Relaxed surfaces of OsMoRe16As42 (Cm)

Miller indices refer to the conventional cell with roughly a = 21.4 Å, b = 12.4 Å, c = 7.6 Å, beta = 89.5°. A slab's termination, or an adsorbate's site, needn't be the most stable one. Unless it was free, the lattice is the bulk crystal's, which may come from another functional.

A (100) slab (42 As, 1 Mo, 1 Os and 16 Re atoms), relaxed in r2SCAN+rVV10 with the first 24 atoms held:
60
Lattice="7.6231 0 0 0 12.4207 0 0 0 25.3931" pbc="T T F"
As 3.68 3.097 10.857
As 2.422 6.21 10.861
As 4.974 6.21 10.852
As 3.68 9.324 10.857
As 6.174 1.58 11.773
As 6.174 10.841 11.773
Re 0.634 0 11.993
As 0.694 4.154 12.027
As 0.694 8.266 12.027
As 3.181 0 12.084
Re 5.746 4.116 12.084
Re 5.746 8.305 12.084
As 1.536 2.061 13.22
Re 4.109 2.119 13.218
As 6.636 6.21 13.241
Re 4.109 10.301 13.218
As 1.536 10.36 13.22
Re 1.575 6.21 13.278
As 3.664 4.658 13.529
As 3.664 7.762 13.529
As 4.906 0 14.419
As 7.463 0 14.409
As 6.186 3.107 14.431
As 6.186 9.314 14.431
As 1.702 8.984 7.162
As 2.859 0.051 7.318
As 3.621 7.89 8.097
As 3.612 4.5 8.218
As 5.762 1.871 8.343
As 5.744 10.516 8.365
As 0.467 6.155 8.52
Re 5.516 6.175 8.551
Re 3.283 10.382 8.644
Re 3.289 2.057 8.675
As 6.615 4.068 9.515
As 6.612 8.309 9.54
Re 1.59 4.08 9.696
Re 1.599 8.336 9.683
As 4.094 0.01 9.767
Os 6.557 0 9.808
As 1.087 1.562 9.847
As 1.08 10.89 9.885
As 1.151 4.639 15.418
As 1.147 7.75 15.381
Re 3.252 6.211 15.529
As 5.755 6.206 15.534
Re 0.662 2.131 15.568
Re 0.646 10.297 15.595
As 3.234 2.12 15.748
As 3.25 10.341 15.722
Re 6.586 4.161 16.63
As 1.748 0.061 16.694
Re 6.593 8.245 16.652
Mo 4.362 0.027 16.813
As 4.136 4.329 16.832
As 4.132 8.132 16.844
As 6.308 1.694 17.056
As 6.287 10.718 17.238
As 7.079 6.157 17.941
As 0.615 9.6 18.092

A (201) slab (84 As, 2 Mo, 2 Os and 32 Re atoms), relaxed in r2SCAN+rVV10 with the first 54 atoms held:
120
Lattice="12.4207 0 0 6.2103 13.0649 0 0 0 26.6548" pbc="T T F"
Os 6.21 5.844 11.113
Re 12.421 1.423 11.535
As 4.15 1.494 11.537
As 8.271 1.494 11.537
As 2.056 2.953 11.534
Re 6.21 3.016 11.503
As 10.365 2.953 11.534
As 10.347 5.82 11.542
As 14.494 5.82 11.542
As 4.181 7.264 11.523
As 8.239 7.264 11.523
Re 12.421 7.313 11.539
Mo 12.421 10.117 11.549
As 8.271 10.17 11.544
As 16.571 10.17 11.544
As 10.356 11.645 11.534
As 14.486 11.645 11.534
Re 6.21 11.702 11.607
As 1.552 0.018 13.101
As 10.869 0.018 13.101
As 4.65 4.471 13.125
As 7.771 4.471 13.125
As 10.854 8.725 13.103
As 13.987 8.725 13.103
As 6.21 1.478 13.536
As 6.21 7.194 13.53
Re 4.091 0.017 13.644
Re 8.33 0.017 13.644
As 12.421 2.915 13.617
As 12.421 5.83 13.61
As 6.21 10.13 13.623
As 12.421 11.641 13.607
Re 2.087 4.358 13.677
Re 10.334 4.358 13.677
Re 8.338 8.737 13.666
Re 16.504 8.737 13.666
As 3.113 2.195 14.65
As 9.307 2.195 14.65
As 9.314 10.895 14.648
As 15.528 10.895 14.648
As 3.118 6.536 14.674
As 9.302 6.536 14.674
Re 2.095 0.004 15.636
Re 10.326 0.004 15.636
As 6.21 2.992 15.551
As 12.421 1.456 15.712
Re 4.03 4.332 15.696
Re 8.391 4.332 15.696
As 6.21 5.793 15.734
As 12.421 7.274 15.711
Re 10.302 8.727 15.665
Re 14.539 8.727 15.665
As 12.421 10.18 15.705
As 6.21 11.611 15.699
As 6.21 2.978 7.249
As 6.21 5.677 7.179
As 6.21 11.61 7.23
As 12.421 1.312 7.298
As 12.421 7.363 7.324
As 12.421 10.107 7.305
Re 4.213 4.351 7.644
Re 8.208 4.351 7.644
Re 1.99 0.004 7.831
Re 10.431 0.004 7.831
Re 10.426 8.725 7.765
Re 14.415 8.725 7.765
As 3.066 2.231 8.214
As 9.354 2.231 8.214
As 9.329 6.515 8.237
As 15.513 6.515 8.237
As 9.295 10.881 8.188
As 15.546 10.881 8.188
As 6.21 7.389 9.15
As 12.421 11.694 9.345
As 6.21 1.409 9.367
As 12.421 2.971 9.353
As 12.421 5.776 9.383
As 6.21 10.164 9.391
Re 4.008 0.035 9.486
Re 8.413 0.035 9.486
Re 2.175 4.38 9.455
Re 10.246 4.38 9.455
Re 8.402 8.721 9.462
Re 16.439 8.721 9.462
As 4.664 4.346 9.967
As 7.757 4.346 9.967
As 1.516 0.011 10.129
As 10.904 0.011 10.129
As 10.887 8.743 10.095
As 13.954 8.743 10.095
As 4.63 0.018 16.186
As 7.791 0.018 16.186
As 4.649 8.728 16.211
As 7.772 8.728 16.211
As 10.878 4.376 16.257
As 13.964 4.376 16.257
Os 6.21 1.462 17.492
Re 6.21 7.315 17.631
Re 6.21 10.141 17.641
Re 12.421 11.716 17.611
Re 12.421 2.927 17.66
Mo 12.421 5.802 17.737
As 10.458 10.164 17.849
As 14.383 10.164 17.849
As 1.982 1.391 17.854
As 10.439 1.391 17.854
As 4.259 2.974 17.882
As 8.162 2.974 17.882
As 4.226 5.781 17.889
As 8.194 5.781 17.889
As 10.41 7.368 17.887
As 14.431 7.368 17.887
As 8.173 11.698 17.863
As 16.668 11.698 17.863
As 5.041 0.118 19.361
As 7.38 0.118 19.361
As 11.202 4.302 19.417
As 13.639 4.302 19.417
As 4.992 8.715 19.359
As 7.429 8.715 19.359

A (310) slab (84 As, 2 Mo, 2 Os and 32 Re atoms), relaxed in r2SCAN+rVV10 with the first 54 atoms held:
120
Lattice="7.6231 0 0 0.1176 21.4819 0 0 0 26.4633" pbc="T T F"
Re 0.759 1.176 11.421
As 3.324 1.23 11.435
As 5.024 3.612 11.433
As 7.58 3.617 11.424
As 1.653 5.996 11.418
Re 4.226 6.047 11.446
As 0.812 8.406 11.426
As 2.539 10.769 11.438
As 5.092 10.774 11.431
Re 1.76 13.184 11.423
As 6.795 13.157 11.443
Re 3.427 15.436 11.403
As 2.619 17.933 11.433
As 4.298 20.305 11.439
Re 6.858 20.386 11.432
Re 5.864 8.343 11.457
As 5.95 15.569 11.476
As 7.633 17.873 11.536
As 1.243 15.295 12.894
As 6.286 0.921 12.974
As 6.304 6.3 12.99
As 3.781 8.095 12.98
As 3.798 13.471 12.985
As 1.324 20.614 12.973
As 1.631 2.434 13.485
Mo 4.214 2.402 13.54
As 3.324 4.812 13.491
Re 0.759 4.85 13.53
Re 1.692 9.566 13.535
As 6.753 9.584 13.503
As 0.812 11.972 13.473
Re 5.864 11.977 13.542
As 4.079 16.739 13.512
As 5.95 19.088 13.496
Re 3.427 19.218 13.574
Os 6.43 16.632 13.699
As 1.243 18.002 14.448
As 3.73 0.056 14.535
As 6.286 3.638 14.533
As 3.781 10.787 14.525
As 6.291 14.331 14.535
As 1.23 7.207 14.563
Re 5.817 1.257 15.535
Re 6.74 5.987 15.497
Re 3.352 8.451 15.477
Re 4.226 13.144 15.52
As 1.653 13.194 15.55
Re 0.751 15.592 15.512
Re 1.76 20.337 15.529
As 0.742 1.245 15.556
As 4.18 6.022 15.571
As 5.905 8.387 15.589
As 3.299 15.546 15.591
As 6.795 20.333 15.562
As 5.868 8.328 7.095
As 4.273 6.075 7.154
As 3.376 15.447 7.236
As 0.728 1.121 7.259
As 1.796 13.243 7.268
As 6.895 20.383 7.259
Re 5.949 1.172 7.626
Mo 4.284 13.126 7.596
Os 6.626 6.067 7.715
Re 3.428 8.297 7.678
Re 0.976 15.491 7.662
Re 1.685 20.351 7.659
As 3.782 10.695 8.054
As 6.423 14.413 8.145
As 3.761 0.02 8.191
As 6.308 3.605 8.223
As 1.234 7.157 8.187
As 1.309 17.921 8.222
As 1.699 2.47 9.287
As 3.321 4.756 9.277
As 6.776 9.598 9.251
As 0.82 11.899 9.275
As 4.32 16.762 9.274
As 5.946 19.066 9.315
Re 4.288 2.34 9.378
Re 0.725 4.857 9.386
Re 1.771 9.5 9.382
Re 5.842 12.051 9.39
Re 6.914 16.675 9.428
Re 3.346 19.178 9.406
As 6.322 0.919 9.973
As 6.298 6.308 10.004
As 3.82 8.062 9.993
As 3.807 13.443 9.952
As 1.338 15.217 9.984
As 1.293 20.62 9.988
As 3.728 2.739 16.085
As 1.197 4.536 16.085
As 1.259 9.891 16.085
As 6.305 11.687 16.094
As 3.792 18.857 16.108
As 6.288 17.013 16.167
Re 1.632 2.477 17.502
Re 3.293 4.801 17.502
Re 6.777 9.629 17.5
Re 0.792 11.961 17.486
Re 4.197 16.781 17.528
Re 5.885 19.107 17.507
As 5.1 0.038 17.727
As 2.354 0.096 17.723
As 6.755 2.346 17.717
As 5.792 4.906 17.701
As 2.618 7.213 17.703
As 7.47 7.224 17.725
As 4.27 9.502 17.712
As 3.292 12.085 17.731
As 7.687 14.349 17.722
As 4.917 14.378 17.74
As 1.692 16.695 17.703
As 0.769 19.252 17.71
As 3.443 2.943 19.234
As 1.476 4.347 19.232
As 0.962 10.099 19.232
As 6.616 11.492 19.235
As 4.06 18.656 19.243
As 6.031 17.26 19.257
